Relaxed crystal structures

CsAcCdTe3 (Cmcm), relaxed in r2SCAN:
{"group": "Cmcm", "cell": {"a": 4.794, "b": 16.987, "c": 12.668}, "sites": [["Cs", "4c", 0, 0.2538, 0.25], ["Ac", "4a", 0, 0, 0], ["Cd", "4c", 0, 0.5388, 0.25], ["Te", "4c", 0, 0.9366, 0.25], ["Te", "8f", 0, 0.3714, 0.563]]}

CsLaCdTe3 (Cmcm), relaxed in PBE:
{"group": "Cmcm", "cell": {"a": 4.713, "b": 17.337, "c": 12.305}, "sites": [["Cs", "4c", 0, 0.2498, 0.25], ["La", "4a", 0, 0, 0], ["Cd", "4c", 0, 0.5342, 0.25], ["Te", "4c", 0, 0.9336, 0.25], ["Te", "8f", 0, 0.3773, 0.5569]]}

CsAcCdTe3 (Cmcm), relaxed in PBE:
{"group": "Cmcm", "cell": {"a": 4.806, "b": 17.314, "c": 12.674}, "sites": [["Cs", "4c", 0, 0.2509, 0.25], ["Ac", "4a", 0, 0, 0], ["Cd", "4c", 0, 0.5354, 0.25], ["Te", "4c", 0, 0.9345, 0.25], ["Te", "8f", 0, 0.3742, 0.5634]]}

CsLaHgTe3 (Cmcm), relaxed in r2SCAN:
{"group": "Cmcm", "cell": {"a": 4.683, "b": 17.033, "c": 12.217}, "sites": [["Cs", "4c", 0, 0.2515, 0.25], ["La", "4a", 0, 0, 0], ["Hg", "4c", 0, 0.5409, 0.25], ["Te", "4c", 0, 0.935, 0.25], ["Te", "8f", 0, 0.3731, 0.5539]]}

CsAcHgTe3 (Cmcm), relaxed in r2SCAN:
{"group": "Cmcm", "cell": {"a": 4.785, "b": 16.952, "c": 12.572}, "sites": [["Cs", "4c", 0, 0.2532, 0.25], ["Ac", "4a", 0, 0, 0], ["Hg", "4c", 0, 0.5425, 0.25], ["Te", "4c", 0, 0.9357, 0.25], ["Te", "8f", 0, 0.3695, 0.56]]}
